Relaxed structures from a DFT study of these cases:
- an O vacancy with added N near the interface of amorphous Al2O3 on amorphous InGa3Zn2O8
- an O vacancy near the interface of amorphous Al2O3 on amorphous InGa3Zn2O8

They can include metastable forms and reference structures, such as a clean host or a free molecule. Learned potentials proposed many of the starting structures, and made any amorphous part.

A periodic cell (Al52Ga30In10NO157Zn20, charge +2, net moment 1 μB), relaxed in r2SCAN:
270
Lattice="11 0 0 0 11 0 0 0 25.3497" pbc="T T T"
Ga 8.38 3.851 0.222
O 7.892 9.439 0.176
O 0.289 9.902 0.291
In 2.514 3.82 0.421
Zn 7.512 0.36 0.739
Zn 3.621 0.558 0.706
N 5.873 7.135 0.849
Ga 3.206 7.176 0.873
Ga 9.583 9.107 0.897
Ga 5.566 5.131 1.09
O 3.679 5.429 1.171
O 8.912 5.434 1.151
In 10.918 6.162 1.174
O 1.478 7.706 1.222
O 5.785 3.194 1.255
O 9.001 2.787 1.618
O 3.011 2.21 1.674
Zn 10.939 2.874 1.683
O 4.931 7.799 1.665
O 0.36 0.988 1.765
O 3.266 9.98 1.837
Zn 1.393 9.688 1.935
O 8.97 10.559 2.13
O 6.232 0.349 2.254
O 0.77 4.493 2.293
O 9.875 7.796 2.26
Ga 5.994 2.107 2.684
Zn 8.331 6.316 2.797
O 5.904 5.536 2.946
Ga 10.259 0.408 3.156
Zn 8.739 3.573 3.323
O 7.388 7.918 3.254
In 7.325 9.968 3.443
Ga 2.79 2.048 3.462
Ga 3.829 10.003 3.548
Ga 5.706 7.342 3.552
O 0.34 9.853 3.61
O 4.595 2.593 3.893
Ga 10.64 8.083 3.923
O 7.243 2.458 3.979
O 0.9 6.75 3.954
Zn 4.658 4.646 4.053
Ga 1.191 4.832 4.059
O 5.405 9.392 4.207
O 2.9 0.415 4.256
O 9.928 1.862 4.292
O 8.716 5.159 4.332
O 1.663 2.954 4.528
O 2.973 5.228 4.798
O 2.953 8.863 4.929
O 8.624 10.654 4.94
Zn 1.577 10.325 5.121
Ga 8.217 1.467 5.24
Zn 2.311 7.058 5.293
O 5.046 7.093 5.25
Ga 5.412 2.41 5.601
O 9.902 7.989 5.57
O 5.856 4.212 5.708
O 0.402 4.682 5.796
Zn 10.609 2.895 5.888
O 6.525 1.017 6.035
Ga 4.586 8.75 6.011
In 7.781 4.908 6.226
O 8.663 2.785 6.549
In 2.325 3.837 6.527
Zn 10.607 6.34 6.499
Zn 4.764 5.728 6.569
O 3.953 2.428 6.738
In 9.037 9.521 6.71
O 0.518 10.297 6.665
O 4.46 10.379 6.914
O 1.405 7.137 7.08
O 6.983 9.105 7.134
O 0.888 2.439 7.438
Ga 6.221 10.761 7.441
O 9.155 5.672 7.498
O 6.29 5.925 7.749
Ga 0.829 8.738 7.708
Zn 1.449 0.574 7.766
O 3.415 5.107 7.751
O 4.17 8.002 7.826
O 8.802 0.156 8.144
O 10.107 8.637 8.36
Ga 4.382 1.95 8.45
In 8.037 2.18 8.552
O 6.085 1.219 8.65
Ga 3.801 9.777 8.656
Zn 2.873 6.668 8.776
In 6.166 7.807 8.79
O 3.125 0.704 8.859
O 1.975 9.487 8.877
Ga 5.58 4.807 9.146
Ga 0.389 2.725 9.237
O 7.199 3.962 9.274
Zn 8.833 5.089 9.295
O 5.515 9.783 9.48
O 9.674 3.193 9.555
O 0.252 0.855 9.696
O 4.489 3.321 9.659
O 1.609 3.963 9.833
Ga 9.505 7.904 9.918
Ga 9.57 10.969 9.856
O 4.859 6.294 10.016
O 7.765 7.382 10.003
Zn 1.905 0.035 10.37
O 10.04 6.223 10.398
O 2.015 6.951 10.549
Zn 6.266 0.279 10.55
O 8.18 1.037 10.579
Ga 3.074 3.368 10.843
O 9.849 9.475 10.951
In 0.725 5.389 11.217
O 3.05 9.788 11.246
O 2.448 1.745 11.47
In 9.162 2.625 11.705
Zn 7.904 6.337 11.755
Ga 4.502 6.355 11.835
Ga 2.212 8.292 11.846
O 5.311 1.041 12.044
O 0.018 3.53 12.084
O 8.227 4.485 12.149
O 3.551 4.682 12.054
O 6.134 6.916 12.435
Zn 3.681 0.156 12.504
O 10.293 1.034 12.774
Ga 1.065 1.554 12.756
Ga 9.901 9.14 12.836
O 3.502 7.485 12.945
O 8.549 7.874 12.951
O 0.665 8.348 12.966
O 0.685 5.663 13.299
O 1.972 0.041 13.446
Ga 6.201 1.872 13.393
O 8.048 2.119 13.615
O 6.007 3.687 13.648
Ga 6.795 8.269 13.552
Zn 4.121 4.112 13.779
Al 7.845 4.111 13.834
O 6.602 10.064 13.764
Al 0.193 4.077 13.875
O 1.409 2.779 14.022
Al 0.744 7.094 14.268
O 9.748 10.039 14.435
Ga 9.469 0.949 14.571
O 9.555 4.036 14.59
O 7.526 5.627 14.792
Al 3.778 7.527 14.798
O 4.234 5.726 14.985
O 5.545 1.38 15.107
O 5.8 7.64 15.083
O 3.424 9.331 15.062
Al 2.046 10.488 15.098
O 2.134 6.848 15.265
O 10.378 7.304 15.326
Al 6.513 10.867 15.305
O 3.338 3.448 15.514
Al 5.903 5.814 15.615
Al 8.82 6.51 15.717
Al 1.543 2.52 15.8
O 0.87 4.316 15.819
Al 2.57 5.162 15.839
O 8.105 0.39 15.907
O 10.588 1.919 15.864
Al 10 9.015 15.948
O 2.358 0.955 16.021
O 0.742 9.666 16.019
O 8.31 8.232 16.071
Al 4.848 2.717 16.161
Al 9.872 3.582 16.37
O 5.874 4.149 16.468
O 5.795 9.834 16.515
Al 6.64 8.236 16.723
Al 4.126 9.386 16.706
O 8.177 2.901 16.949
O 9.071 5.209 16.934
O 4.129 7.673 17.001
O 6.75 6.394 17.177
Al 7.391 4.452 17.356
Al 8.073 1.24 17.463
O 2.669 5.324 17.587
O 4.411 1.972 17.659
O 1.658 2.59 17.745
Al 1.24 9.645 17.748
O 2.998 10.214 17.658
Al 2.791 1.044 17.896
Al 2.967 6.995 18.135
O 10.287 9.142 18.083
O 10.44 3.495 18.178
O 1.506 7.981 18.233
O 6.641 0.669 18.33
Al 1.323 4.35 18.353
O 6.954 8.572 18.448
O 9.467 0.838 18.478
Al 0.036 1.823 18.512
O 1.016 0.233 18.564
O 0.253 5.744 18.635
Al 9.577 5.077 18.936
Al 7.363 6.869 18.913
Al 10.861 7.463 18.941
O 7.61 4.804 19.085
O 9.109 6.888 19.064
Al 5.233 1.61 19.212
Al 6.489 10.113 19.331
Al 9.553 10.263 19.329
O 3.499 0.978 19.67
O 4.866 9.386 19.693
O 3.589 6.81 19.762
O 2.05 4.242 20.068
O 6.098 6.491 20.112
O 0.595 1.922 20.226
O 6.029 2.972 20.16
O 8.049 10.078 20.222
Al 1.107 0.175 20.456
Al 6.278 4.752 20.533
O 5.819 0.511 20.627
Al 5.023 7.859 20.645
O 2.237 9.77 20.611
O 9.872 4.712 20.667
O 0.27 7.541 20.672
Al 3.909 10.529 20.673
Al 3.059 5.526 20.827
O 10.549 10.358 20.751
Al 1.434 3.036 21.236
Al 6.664 1.864 21.481
O 4.496 4.706 21.504
Al 0.14 5.843 21.488
Al 1.822 8.168 21.514
O 6.323 8.572 21.746
O 1.881 6.268 21.901
O 3.695 8.142 21.896
Al 7.692 9.587 21.886
O 8.34 2.371 21.988
O 7.279 4.91 22.071
Al 8.979 4.234 22.151
O 1.106 0.439 22.268
O 2.8 2.454 22.27
O 0.524 3.979 22.376
O 4.022 10.935 22.501
Al 10.719 10.218 22.56
Al 4.23 3.405 22.68
O 9.197 9.083 22.7
O 9.905 6.025 22.758
O 7.212 0.11 22.874
O 5.707 2.442 22.87
O 0.899 8.868 23.013
Al 2.58 0.825 23.051
Al 8.538 1.371 23.47
Al 6.677 5.763 23.512
Al 9.376 7.488 23.488
Al 4.299 8.003 23.499
Al 5.485 10.872 23.538
O 5.166 6.537 23.792
O 10.05 0.498 23.887
O 9.359 3.771 23.953
Al 0.126 3.984 24.048
O 7.728 7.109 24.03
O 5.425 9.224 24.226
O 4.124 3.51 24.445
O 2.903 8.02 24.6
O 2.18 0.522 24.717
Al 1.092 8.436 24.741
Al 5.773 2.628 24.785
O 6.702 4.534 24.849
O 7.596 1.937 24.885
Al 6.738 8.272 24.926
O 5.197 0.887 24.959
O 1.018 5.177 24.988
O 10.361 7.713 24.956
O 0.614 2.612 25.082
Al 0.461 0.76 25.229

A periodic cell (Al52Ga30In10NO157Zn20, charge +3, net moment 2 μB), relaxed in r2SCAN:
270
Lattice="11 0 0 0 11 0 0 0 25.3497" pbc="T T T"
Ga 8.391 3.843 0.204
O 7.914 9.452 0.177
O 0.295 9.906 0.29
In 2.508 3.827 0.436
Zn 3.614 0.565 0.72
Zn 7.561 0.387 0.776
N 5.875 7.126 0.855
Ga 3.208 7.177 0.894
Ga 9.595 9.112 0.914
Ga 5.563 5.125 1.101
O 8.928 5.425 1.132
O 3.678 5.428 1.186
In 10.929 6.16 1.183
O 1.481 7.713 1.23
O 5.768 3.192 1.25
O 9.004 2.775 1.596
O 3 2.212 1.679
Zn 10.941 2.873 1.683
O 4.935 7.795 1.667
O 0.36 0.989 1.762
O 3.273 9.972 1.833
Zn 1.398 9.707 1.943
O 8.979 10.564 2.136
O 6.241 0.352 2.253
O 0.789 4.487 2.283
O 9.879 7.792 2.264
Ga 5.988 2.108 2.683
Zn 8.337 6.318 2.782
O 5.913 5.534 2.949
Ga 10.266 0.411 3.168
O 7.391 7.924 3.23
Zn 8.745 3.573 3.303
Ga 2.79 2.052 3.469
Ga 3.835 10 3.545
In 7.326 9.972 3.451
Ga 5.717 7.341 3.557
O 0.344 9.856 3.612
O 4.594 2.597 3.893
O 0.905 6.747 3.945
Ga 10.648 8.082 3.926
O 7.25 2.468 3.961
Zn 4.659 4.652 4.055
Ga 1.197 4.83 4.059
O 2.903 0.412 4.247
O 5.41 9.392 4.209
O 9.933 1.879 4.281
O 8.73 5.162 4.309
O 1.661 2.956 4.532
O 2.976 5.23 4.799
O 2.958 8.861 4.924
O 8.637 10.668 4.932
Zn 1.587 10.325 5.124
Ga 8.219 1.482 5.226
Zn 2.312 7.057 5.292
O 5.058 7.093 5.253
Ga 5.407 2.416 5.602
O 9.909 7.995 5.571
O 5.864 4.214 5.704
O 0.406 4.689 5.797
Zn 10.616 2.899 5.886
O 6.527 1.023 6.018
Ga 4.585 8.751 6.009
In 7.792 4.916 6.202
O 8.662 2.799 6.534
In 2.326 3.846 6.535
Zn 10.616 6.348 6.501
Zn 4.777 5.726 6.57
O 3.952 2.432 6.74
In 9.049 9.534 6.703
O 0.531 10.305 6.668
O 4.461 10.386 6.91
O 1.411 7.147 7.084
O 6.994 9.117 7.134
O 0.89 2.444 7.437
Ga 6.224 10.77 7.419
O 9.151 5.688 7.485
O 3.425 5.113 7.749
Ga 0.841 8.749 7.714
Zn 1.462 0.585 7.766
O 6.303 5.924 7.751
O 4.179 8.01 7.818
O 8.816 0.173 8.127
O 10.114 8.663 8.363
Ga 4.388 1.956 8.451
In 8.033 2.186 8.53
O 6.09 1.216 8.64
Ga 3.808 9.787 8.653
Zn 2.892 6.685 8.759
In 6.174 7.813 8.783
O 3.13 0.716 8.873
O 1.986 9.495 8.887
Ga 5.593 4.814 9.149
Ga 0.388 2.732 9.236
O 7.206 3.961 9.302
Zn 8.837 5.09 9.274
O 9.667 3.19 9.528
O 5.509 9.777 9.489
O 0.257 0.864 9.707
O 4.503 3.325 9.661
O 1.625 3.97 9.807
Ga 9.579 10.967 9.835
Ga 9.504 7.908 9.906
O 4.866 6.302 10.011
O 7.767 7.386 10.007
Zn 1.907 0.054 10.381
O 10.051 6.228 10.373
Zn 6.265 0.27 10.544
O 2.043 6.979 10.541
O 8.18 1.022 10.57
Ga 3.084 3.382 10.832
O 9.851 9.478 10.947
In 0.757 5.421 11.16
O 3.043 9.816 11.273
O 2.451 1.782 11.506
In 9.124 2.615 11.664
Zn 7.902 6.333 11.746
Ga 4.5 6.369 11.826
Ga 2.222 8.31 11.852
O 5.316 1.048 12.038
O 0.003 3.534 11.976
O 3.536 4.703 12.048
O 8.259 4.492 12.173
O 6.136 6.907 12.44
Zn 3.68 0.184 12.513
O 10.295 1.101 12.802
Ga 1.075 1.597 12.79
Ga 9.898 9.129 12.819
O 3.503 7.487 12.952
O 8.553 7.861 12.956
O 0.671 8.35 12.969
O 0.649 5.66 13.27
Ga 6.194 1.885 13.386
O 1.964 0.089 13.463
Ga 6.796 8.268 13.543
O 8.041 2.14 13.624
O 5.999 3.699 13.644
Al 0.073 4.074 13.689
Zn 4.117 4.14 13.77
Al 7.837 4.105 13.844
O 6.609 10.063 13.761
O 1.304 2.874 14.072
Al 0.744 7.08 14.252
O 9.749 10.047 14.408
Ga 9.468 0.964 14.573
O 9.574 4.061 14.611
O 7.53 5.613 14.812
Al 3.772 7.525 14.804
O 4.24 5.729 14.999
O 3.404 9.336 15.049
O 5.545 1.383 15.098
O 5.814 7.641 15.084
Al 2.027 10.495 15.099
O 2.125 6.814 15.257
O 10.385 7.298 15.319
Al 6.52 10.873 15.295
O 3.324 3.449 15.499
Al 5.907 5.816 15.62
Al 8.83 6.501 15.712
Al 1.492 2.52 15.837
O 8.113 0.39 15.906
O 10.579 1.918 15.893
Al 2.594 5.152 15.871
Al 9.991 9.016 15.901
O 2.338 0.962 16.02
O 0.723 9.669 16.026
Al 4.841 2.721 16.145
O 0.896 4.3 16.145
O 8.32 8.226 16.071
Al 9.902 3.595 16.395
O 5.871 4.148 16.473
O 5.801 9.844 16.511
Al 6.646 8.241 16.715
Al 4.126 9.411 16.68
O 8.186 2.908 16.946
O 9.085 5.223 16.958
O 4.128 7.696 16.967
O 6.751 6.397 17.187
Al 7.394 4.453 17.351
Al 8.084 1.245 17.462
O 4.406 1.965 17.638
O 2.724 5.346 17.617
Al 1.23 9.639 17.749
O 2.988 10.209 17.651
O 1.643 2.527 17.796
Al 2.788 1.038 17.896
Al 2.993 7.021 18.117
O 10.282 9.111 18.106
O 10.411 3.476 18.228
Al 1.286 4.343 18.207
O 1.501 7.968 18.238
O 6.649 0.675 18.335
O 6.973 8.576 18.443
O 9.462 0.822 18.497
O 0.997 0.197 18.601
Al 0.032 1.808 18.55
O 0.244 5.728 18.711
Al 7.362 6.869 18.916
Al 10.842 7.448 18.871
Al 9.558 5.035 18.978
O 7.609 4.796 19.089
O 9.115 6.875 19.134
Al 5.23 1.616 19.188
Al 6.498 10.112 19.322
Al 9.55 10.247 19.341
O 3.501 0.985 19.659
O 3.623 6.841 19.736
O 4.881 9.381 19.706
O 2.034 4.216 20
O 6.104 6.489 20.115
O 6.012 2.971 20.155
O 8.044 10.075 20.242
O 0.565 1.889 20.275
Al 1.107 0.15 20.474
Al 6.257 4.749 20.522
O 5.792 0.507 20.622
O 2.279 9.779 20.626
O 9.82 4.631 20.717
Al 3.056 5.497 20.687
O 0.276 7.538 20.682
Al 5.028 7.854 20.657
Al 3.958 10.567 20.674
O 10.572 10.265 20.759
Al 1.471 3.027 21.196
Al 6.618 1.854 21.482
O 4.442 4.705 21.473
Al 0.089 5.696 21.529
Al 1.892 8.259 21.567
O 1.803 6.344 21.683
O 6.314 8.546 21.772
O 3.7 8.103 21.928
Al 7.68 9.564 21.9
O 8.3 2.324 21.986
Al 8.87 4.128 22.149
O 7.235 4.889 22.076
O 2.807 2.425 22.248
O 1.104 0.402 22.284
O 0.647 4.049 22.368
O 4.027 10.916 22.513
Al 10.711 10.206 22.587
Al 4.209 3.413 22.678
O 9.196 9.066 22.704
O 9.924 6.045 22.779
O 7.187 0.08 22.885
O 5.691 2.458 22.867
O 0.908 8.851 23.022
Al 2.582 0.811 23.058
Al 8.505 1.318 23.473
Al 6.67 5.758 23.528
Al 9.37 7.484 23.519
Al 4.319 7.976 23.529
Al 5.473 10.846 23.573
O 5.142 6.487 23.793
O 10.034 0.481 23.882
O 9.369 3.755 23.906
Al 0.135 3.993 24.03
O 7.718 7.106 24.044
O 5.428 9.2 24.257
O 4.105 3.518 24.44
O 2.901 7.995 24.601
O 2.179 0.523 24.722
Al 5.756 2.629 24.785
O 6.713 4.52 24.85
Al 1.097 8.43 24.766
O 7.588 1.931 24.877
O 5.177 0.894 24.958
O 1.019 5.186 24.976
O 10.365 7.718 24.971
Al 6.759 8.279 24.965
O 0.605 2.614 25.061
Al 0.463 0.764 25.233

A periodic cell (Al52Ga30In10NO157Zn20, charge +1), relaxed in r2SCAN:
270
Lattice="11 0 0 0 11 0 0 0 25.3497" pbc="T T T"
Ga 8.369 3.859 0.21
O 7.899 9.435 0.183
O 0.31 9.893 0.304
In 2.527 3.83 0.409
Zn 7.51 0.349 0.73
Zn 3.633 0.583 0.703
N 5.885 7.087 0.866
Ga 3.277 7.183 0.919
Ga 9.593 9.114 0.903
Ga 5.579 5.178 1.073
O 8.93 5.433 1.143
O 5.786 3.197 1.232
O 3.663 5.4 1.223
In 10.934 6.164 1.188
O 1.506 7.701 1.229
O 8.987 2.8 1.617
O 3.003 2.226 1.676
Zn 10.928 2.886 1.688
O 0.353 0.999 1.762
O 4.878 7.773 1.815
Zn 1.425 9.662 1.945
O 3.284 10.031 1.857
O 8.97 10.55 2.145
O 6.246 0.364 2.242
O 0.742 4.503 2.334
O 9.867 7.793 2.274
Ga 6.011 2.124 2.667
Zn 8.3 6.368 2.74
O 5.947 5.427 2.971
Ga 10.265 0.408 3.151
Zn 8.707 3.64 3.292
O 7.381 7.927 3.414
Ga 2.778 2.071 3.46
Ga 5.716 7.234 3.457
In 7.31 9.979 3.466
O 0.339 9.847 3.603
Ga 3.86 10.074 3.563
O 4.603 2.575 3.896
Ga 10.643 8.081 3.93
O 7.253 2.474 3.977
Zn 4.629 4.614 4.028
O 0.93 6.769 3.975
Ga 1.203 4.858 4.087
O 2.848 0.449 4.256
O 9.964 1.867 4.287
O 8.731 5.209 4.316
O 5.425 9.673 4.366
O 1.688 2.996 4.551
O 3 5.247 4.853
O 2.959 8.921 4.929
O 8.629 10.681 4.956
O 4.999 7.186 5.149
Zn 1.556 10.336 5.112
Ga 8.258 1.506 5.229
Zn 2.357 7.111 5.285
Ga 5.431 2.442 5.603
O 9.964 8.017 5.603
O 5.861 4.241 5.709
O 0.447 4.709 5.842
Zn 10.652 2.917 5.868
Ga 4.621 8.844 5.971
O 6.585 1.11 6.104
In 7.795 4.943 6.211
O 8.714 2.823 6.536
Zn 4.795 5.834 6.471
Zn 10.636 6.357 6.526
In 2.377 3.87 6.564
In 9.059 9.547 6.712
O 0.54 10.311 6.689
O 3.974 2.433 6.755
O 4.48 10.436 6.964
O 1.456 7.137 7.106
O 7.007 9.144 7.163
O 0.911 2.467 7.445
Ga 6.253 10.8 7.418
O 9.163 5.705 7.499
Zn 1.473 0.608 7.749
O 6.3 6.011 7.68
Ga 0.853 8.743 7.715
O 3.58 5.108 7.789
O 4.191 8.032 7.773
O 8.809 0.184 8.143
O 10.127 8.654 8.368
Ga 4.389 1.924 8.465
In 8.011 2.202 8.521
O 6.083 1.185 8.698
Ga 3.818 9.779 8.662
Zn 2.915 6.712 8.763
In 6.171 7.827 8.786
O 3.106 0.704 8.874
O 2 9.455 8.906
Ga 5.445 4.828 8.985
O 7.112 3.993 9.118
Ga 0.354 2.74 9.23
Zn 8.757 5.114 9.275
O 9.635 3.212 9.552
O 5.481 9.736 9.564
O 0.236 0.872 9.704
O 4.474 3.297 9.671
O 1.596 3.963 9.825
Ga 9.511 7.901 9.911
Ga 9.558 10.981 9.857
O 4.842 6.313 9.982
O 7.773 7.367 9.99
Zn 1.882 0.024 10.363
O 10.027 6.214 10.393
O 2.016 6.944 10.547
Zn 6.26 0.255 10.571
O 8.169 1.038 10.588
Ga 3.06 3.355 10.84
O 9.835 9.477 10.951
In 0.716 5.388 11.206
O 3.014 9.797 11.279
O 2.434 1.739 11.481
In 9.153 2.618 11.701
Zn 7.895 6.33 11.743
Ga 4.494 6.35 11.803
Ga 2.203 8.282 11.847
O 3.542 4.68 12.045
O 5.299 1.033 12.059
O 0.007 3.527 12.078
O 8.204 4.473 12.138
O 6.124 6.908 12.421
Zn 3.662 0.162 12.514
O 10.282 1.032 12.779
Ga 1.055 1.545 12.763
Ga 9.889 9.133 12.833
O 3.501 7.473 12.938
O 8.539 7.865 12.948
O 0.651 8.338 12.964
O 0.674 5.657 13.293
Ga 6.191 1.867 13.4
O 1.957 0.043 13.468
Ga 6.783 8.257 13.545
O 8.038 2.115 13.618
O 5.997 3.681 13.657
Zn 4.112 4.117 13.772
Al 7.835 4.106 13.829
O 6.601 10.054 13.765
Al 0.183 4.071 13.868
O 1.401 2.779 14.022
Al 0.734 7.085 14.265
O 9.742 10.03 14.433
Ga 9.461 0.942 14.572
O 9.546 4.03 14.585
O 7.519 5.623 14.785
Al 3.773 7.52 14.789
O 4.228 5.72 14.988
O 5.542 1.371 15.114
O 5.794 7.632 15.08
O 3.418 9.321 15.067
Al 2.043 10.483 15.115
O 2.128 6.841 15.257
O 10.37 7.296 15.325
Al 6.509 10.855 15.307
O 3.333 3.444 15.513
Al 5.899 5.808 15.616
Al 8.81 6.504 15.719
Al 1.537 2.518 15.801
O 0.865 4.312 15.822
Al 2.566 5.158 15.841
O 8.102 0.38 15.908
O 10.582 1.916 15.859
Al 9.994 9.008 15.946
O 2.355 0.956 16.027
O 0.731 9.664 16.026
O 8.306 8.227 16.074
Al 4.842 2.711 16.164
Al 9.862 3.574 16.37
O 5.87 4.143 16.469
O 5.789 9.819 16.512
Al 6.638 8.228 16.732
Al 4.122 9.372 16.714
O 8.169 2.887 16.949
O 9.061 5.198 16.925
O 4.126 7.66 17.005
O 6.749 6.388 17.173
Al 7.388 4.44 17.358
Al 8.065 1.225 17.47
O 2.663 5.319 17.588
O 2.984 10.208 17.647
O 4.41 1.963 17.662
O 1.651 2.588 17.748
Al 1.23 9.639 17.758
Al 2.788 1.038 17.903
Al 2.962 6.99 18.142
O 10.287 9.137 18.093
O 10.43 3.487 18.179
O 1.501 7.974 18.231
O 6.638 0.638 18.329
Al 1.307 4.35 18.347
O 9.467 0.834 18.478
Al 0.033 1.82 18.52
O 6.953 8.559 18.457
O 1.01 0.232 18.568
O 0.235 5.743 18.602
Al 9.571 5.073 18.946
Al 7.355 6.855 18.925
Al 10.858 7.455 18.949
O 7.614 4.797 19.081
O 9.103 6.883 19.075
Al 5.239 1.581 19.212
Al 9.558 10.262 19.338
Al 6.485 10.087 19.365
O 3.501 0.958 19.67
O 4.843 9.368 19.666
O 3.571 6.809 19.771
O 6.068 2.932 20.137
O 2.01 4.249 20.063
O 6.078 6.465 20.099
O 0.587 1.916 20.235
O 8.062 10.084 20.226
Al 1.104 0.171 20.466
Al 6.26 4.722 20.527
O 5.818 0.481 20.627
Al 5.016 7.847 20.645
O 2.22 9.762 20.596
O 9.886 4.707 20.673
O 0.284 7.521 20.675
Al 3.9 10.498 20.678
Al 3.053 5.508 20.82
O 10.551 10.348 20.762
Al 1.426 3.036 21.24
O 4.48 4.62 21.403
Al 6.672 1.834 21.483
Al 0.147 5.838 21.519
Al 1.835 8.163 21.521
O 6.339 8.589 21.669
O 1.899 6.26 21.916
O 3.693 8.194 21.891
Al 7.708 9.577 21.89
O 8.353 2.343 21.983
O 7.29 4.884 22.042
Al 8.975 4.21 22.144
O 1.113 0.427 22.275
O 2.795 2.449 22.26
O 0.53 3.985 22.387
O 4.025 10.934 22.499
Al 10.73 10.198 22.575
Al 4.234 3.398 22.663
O 9.205 9.065 22.709
O 9.896 6.029 22.772
O 7.211 0.095 22.871
O 5.718 2.45 22.854
O 0.921 8.856 23.027
Al 2.588 0.823 23.053
Al 8.543 1.352 23.472
Al 6.663 5.748 23.473
O 5.093 6.387 23.483
Al 9.34 7.475 23.522
Al 4.311 7.909 23.485
Al 5.483 10.809 23.541
O 10.056 0.48 23.894
O 9.358 3.756 23.944
O 7.679 7.107 24.04
Al 0.12 3.976 24.058
O 5.443 9.151 24.197
O 4.116 3.482 24.428
O 2.933 7.965 24.613
O 2.187 0.528 24.72
Al 5.779 2.623 24.77
O 6.706 4.519 24.815
Al 1.12 8.408 24.756
O 5.207 0.864 24.939
O 7.601 1.924 24.879
O 1.008 5.169 24.998
O 10.361 7.711 24.969
Al 6.712 8.232 25.046
O 0.611 2.607 25.087
Al 0.47 0.755 25.24
